Relaxed point defects in La2Sn2O7 (Fd-3m)

Each is one defect in a periodic cell, named by the atoms that it adds and removes. Nearby atoms may have rearranged, and its site needn't be the most stable one. Unless it was free, the lattice is the bulk crystal's, which may come from another functional.

One interstitial H atom (HLa16O56Sn16, charge +1), relaxed in r2SCAN+rVV10:
89
Lattice="0 10.6996 0 -10.6996 0 0 0 0 10.6996" pbc="T T T"
Sn -10.683 0.003 0.002
O -6.687 4.014 0.824
O -1.325 9.36 0.86
O -4.028 1.329 1.33
O -0.847 1.335 1.335
O -9.329 3.523 1.339
O -4.011 4.494 1.342
O -9.358 6.687 1.327
O -6.204 6.707 1.325
O -1.803 6.682 1.332
O -3.994 8.877 1.328
O -9.34 9.829 1.346
O -7.399 1.534 1.533
O -1.334 4.012 1.808
O -6.647 9.431 1.794
H -7.953 2.108 2.11
La -5.24 2.72 2.719
Sn -0.008 2.675 2.674
La -8.016 5.366 2.675
Sn -2.664 5.356 2.67
Sn -5.333 8.031 2.669
La -0.016 8.002 2.675
La -2.659 10.691 2.675
Sn -8.04 10.58 2.76
O -9.327 1.342 3.518
O -4.011 6.679 3.529
O -6.686 0.823 4.013
O -1.333 1.807 4.012
O -9.838 4.002 4.001
O -6.68 3.996 3.997
O -3.515 4.011 4.01
O -1.331 6.206 4.008
O -6.69 7.191 3.992
O -4.473 9.362 4.007
O -1.334 9.358 4.012
O -8.93 9.315 4.051
O -4.011 1.342 4.492
O -9.346 6.667 4.488
Sn -10.691 5.343 5.343
La -5.344 5.346 5.347
La -2.666 8.016 5.347
La -8.014 2.675 5.366
Sn -2.664 2.671 5.355
Sn -8.021 8 5.366
Sn -5.34 10.689 5.357
La -0.011 10.693 5.361
O -1.33 4.008 6.209
O -6.682 9.349 6.208
O -9.357 1.33 6.686
O -6.203 1.325 6.707
O -1.804 1.333 6.681
O -4.011 3.531 6.679
O -9.346 4.49 6.667
O -7.135 6.669 6.669
O -4.007 6.677 6.676
O -0.848 6.682 6.683
O -9.343 8.875 6.702
O -4 9.833 6.689
O -6.69 3.992 7.194
O -1.323 9.36 7.162
Sn -5.332 2.669 8.031
La -0.018 2.672 8.003
La -2.667 5.347 8.016
Sn -8.02 5.366 7.999
Sn -10.691 8.023 8.022
La -5.349 8.007 8.007
La -8.02 10.682 8.021
Sn -2.654 10.695 8.014
O -3.994 1.328 8.873
O -9.344 6.702 8.872
O -8.931 4.051 9.313
O -1.325 0.857 9.36
O -6.649 1.795 9.429
O -4.473 4.008 9.361
O -1.335 4.01 9.359
O -6.683 6.205 9.35
O -1.324 7.162 9.359
O -9.833 9.367 9.367
O -6.668 9.358 9.359
O -3.518 9.366 9.366
O -9.34 1.346 9.827
O -4.001 6.689 9.831
Sn -8.041 2.761 10.58
La -5.239 10.639 10.636
La -2.662 2.674 10.691
Sn -5.34 5.357 10.688
La -0.013 5.363 10.69
La -8.021 8.021 10.68
Sn -2.653 8.014 10.695

One interstitial H atom (HLa16O56Sn16, charge -1), loosely relaxed in r2SCAN+rVV10:
89
Lattice="0 10.6996 0 -10.6996 0 0 0 0 10.6996" pbc="T T T"
Sn -0.003 0.002 0.001
Sn -8.015 2.667 0.001
Sn -5.349 5.348 0.001
La -0.011 5.341 0.008
Sn -2.684 8.034 0.001
La -2.704 2.649 0.142
O -6.665 3.999 0.858
O -1.353 9.386 0.858
O -4.192 1.159 1.162
O -7.189 1.312 1.312
O -9.335 3.533 1.346
O -6.216 6.679 1.335
O -1.817 6.715 1.347
O -4.038 8.861 1.312
O -9.371 9.834 1.334
O -0.813 1.356 1.356
O -3.995 4.538 1.355
O -9.374 6.675 1.356
O -1.221 4.129 1.848
O -6.721 9.329 1.805
H -2.924 2.426 2.428
Sn -8.015 0.002 2.666
La -2.696 0.139 2.656
Sn -10.679 2.7 2.699
La -5.212 2.656 2.653
La -8 5.333 2.67
Sn -2.65 5.371 2.699
Sn -5.349 8.034 2.666
La -0.017 8.049 2.668
O -9.334 1.348 3.53
O -4.003 6.715 3.531
O -6.663 0.855 3.996
O -9.805 4.031 4.03
O -6.646 3.987 3.985
O -1.32 6.245 4.03
O -6.677 7.165 4.012
O -8.886 9.373 4.012
O -4.496 9.386 3.997
O -1.362 9.404 3.986
O -1.22 1.851 4.13
O -3.5 4.13 4.129
O -3.995 1.357 4.537
O -9.356 6.694 4.486
Sn -5.35 0.002 5.349
La -0.012 0.012 5.339
La -7.997 2.671 5.331
La -5.343 5.337 5.338
Sn -8.026 8.025 5.339
La -2.68 8.053 5.332
Sn -2.651 2.7 5.37
Sn -10.686 5.364 5.362
O -1.32 4.032 6.246
O -6.691 9.359 6.199
O -6.217 1.337 6.678
O -1.817 1.348 6.715
O -9.375 1.362 6.672
O -4.003 3.534 6.715
O -9.356 4.489 6.693
O -7.173 6.684 6.683
O -3.992 6.674 6.669
O -0.861 6.694 6.693
O -9.366 8.878 6.683
O -4.015 9.833 6.678
O -6.676 4.013 7.167
O -1.338 9.374 7.167
La -8.056 0.003 7.989
Sn -2.686 0.003 8.034
Sn -5.349 2.665 8.034
La -0.019 2.67 8.049
Sn -8.025 5.34 8.024
La -2.683 5.335 8.048
La -5.349 7.992 7.99
Sn -0.01 8.025 8.024
O -4.04 1.311 8.859
O -9.366 6.685 8.874
O -6.723 1.805 9.328
O -6.777 9.274 9.27
O -3.546 9.329 9.329
O -1.354 0.856 9.386
O -8.886 4.013 9.373
O -4.495 3.998 9.385
O -1.368 3.985 9.406
O -6.69 6.198 9.359
O -1.337 7.165 9.372
O -9.852 9.361 9.359
O -9.372 1.336 9.83
O -4.014 6.679 9.831
La -5.425 10.627 10.624
La -8.056 7.993 10.698

One interstitial H atom (HLa32O112Sn32, atomic moments summing to 0.6 μB), relaxed in r2SCAN+rVV10:
177
Lattice="-10.6996 0 10.6996 0 10.6996 10.6996 -10.6996 10.6996 0" pbc="T T T"
Sn 0.001 0.002 0.002
La -2.673 2.676 0.002
Sn -5.347 5.351 0.002
O -0.857 1.341 1.34
O -4.009 4.492 1.34
O -6.21 6.687 1.338
O -9.363 9.84 1.339
La -2.673 0.002 2.676
La -5.347 2.676 2.676
La -8.021 5.353 2.677
La -10.696 8.028 2.677
O -4.01 6.691 3.538
O -9.359 12.039 3.538
O -6.684 4.015 4.013
O -3.532 4.015 4.015
O -6.683 7.168 4.016
O -12.035 9.365 4.013
O -8.881 9.366 4.015
O -12.034 12.517 4.016
O -4.01 1.341 4.492
O -9.358 6.692 4.493
Sn -5.347 0.002 5.351
La -8.021 2.677 5.353
Sn -10.693 5.356 5.356
La -5.347 5.351 5.351
Sn 0.002 5.351 5.351
La -13.372 8.028 5.353
Sn -8.021 8.028 5.353
La -10.698 10.702 5.351
Sn -13.372 13.377 5.353
O -6.684 9.365 6.212
O -12.035 14.713 6.213
O -6.21 1.339 6.686
O -4.011 3.538 6.69
O -9.358 4.493 6.692
O -11.556 6.692 6.691
O -7.161 6.691 6.691
O -4.009 6.689 6.69
O -0.86 6.688 6.688
O -9.359 8.888 6.69
O -14.71 9.84 6.687
O -4.01 9.842 6.688
O -12.511 12.039 6.69
O -9.36 12.04 6.69
O -6.208 12.04 6.688
O -9.361 15.189 6.688
O -6.683 4.016 7.168
O -12.034 9.366 7.168
La -10.696 2.677 8.028
La -13.372 5.353 8.028
Sn -8.021 5.353 8.028
Sn -10.696 8.028 8.028
La -5.348 8.026 8.026
Sn -0.001 8.025 8.025
Sn -13.374 10.7 8.026
La -8.023 10.701 8.026
Sn -2.673 10.7 8.028
Sn -16.048 13.374 8.026
La -10.701 13.374 8.028
Sn -5.349 13.376 8.028
La -13.374 16.048 8.028
Sn -8.024 16.048 8.025
O -9.358 6.691 8.888
O -14.71 12.039 8.879
O -4.012 12.037 8.887
O -9.364 17.385 8.884
O -17.41 9.339 9.338
O -12.035 4.015 9.364
O -8.881 4.015 9.366
O -6.684 6.213 9.365
O -12.033 7.168 9.366
O -14.234 9.356 9.356
O -9.836 9.365 9.365
O -6.686 9.363 9.362
O -3.534 9.363 9.363
O -12.038 11.561 9.37
O -17.392 12.514 9.357
O -6.686 12.515 9.363
O -15.188 14.71 9.37
O -12.044 14.705 9.37
O -8.885 14.712 9.363
O -12.037 17.864 9.364
O -9.363 1.339 9.839
O -14.711 6.687 9.839
O -4.01 6.689 9.841
O -9.361 12.04 9.842
La -10.698 5.351 10.702
Sn -5.347 5.353 10.702
Sn -13.374 8.026 10.7
La -8.023 8.026 10.701
Sn -2.673 8.029 10.7
La -16.071 10.678 10.678
Sn -10.696 10.702 10.702
La -5.349 10.7 10.7
Sn -18.722 13.374 10.7
La -13.383 13.366 10.708
Sn -8.02 13.376 10.7
La -10.699 16.05 10.699
La -8.029 18.72 10.697
O -12.038 9.369 11.561
O -17.379 14.71 11.561
O -6.682 14.711 11.561
O -12.037 20.065 11.561
O -9.359 3.538 12.038
O -12.511 6.691 12.039
O -9.359 6.689 12.04
O -6.208 6.689 12.039
O -14.71 8.88 12.038
O -4.012 8.887 12.037
O -9.361 9.842 12.04
O -17.869 12.039 12.038
O -14.768 11.979 11.982
O -11.549 12.045 12.045
O -7.162 12.037 12.037
O -4.011 12.038 12.039
O -9.352 14.237 12.039
O -14.704 15.2 12.045
O -12.512 17.397 12.04
O -9.364 17.385 12.04
O -12.034 4.015 12.517
O -17.392 9.357 12.514
O -6.686 9.363 12.515
O -12 14.748 12.528
H -13.443 13.305 13.305
Sn -13.372 5.353 13.377
Sn -16.048 8.027 13.374
La -10.7 8.027 13.374
Sn -5.349 8.029 13.376
Sn -18.722 10.7 13.374
La -13.382 10.707 13.367
Sn -8.02 10.7 13.376
Sn -21.396 13.377 13.376
La -16.041 13.366 13.366
Sn -10.679 13.381 13.381
La -18.721 16.048 13.374
Sn -13.368 16.069 13.381
O -9.352 12.04 14.237
O -14.709 17.397 14.237
O -12.035 6.214 14.714
O -15.187 9.369 14.71
O -12.043 9.371 14.705
O -8.885 9.363 14.712
O -17.379 11.561 14.71
O -6.683 11.561 14.711
O -12 12.529 14.749
O -20.535 14.713 14.714
O -17.378 14.705 14.704
O -14.22 14.749 14.748
O -9.828 14.719 14.719
O -12.03 16.921 14.719
O -17.385 17.864 14.712
O -15.187 20.066 14.712
O -9.361 6.688 15.189
O -14.704 12.045 15.199
La -13.375 8.027 16.049
Sn -8.024 8.025 16.048
La -10.699 10.7 16.05
La -18.721 13.374 16.048
La -16.049 16.05 16.05
Sn -16.046 10.703 16.052
Sn -13.368 13.381 16.069
O -12.029 14.718 16.921
O -17.386 20.061 16.905
O -9.364 8.884 17.384
O -12.512 12.04 17.397
O -9.363 12.039 17.386
O -14.709 14.237 17.396
O -17.864 17.385 17.385
O -14.71 17.385 17.386
O -12.037 9.363 17.864
O -17.385 14.712 17.864
La -8.029 10.697 18.719
La -16.052 18.72 18.72
O -12.037 11.561 20.066
O -15.188 14.711 20.066
O -17.386 16.905 20.062
O -20.543 20.062 20.062
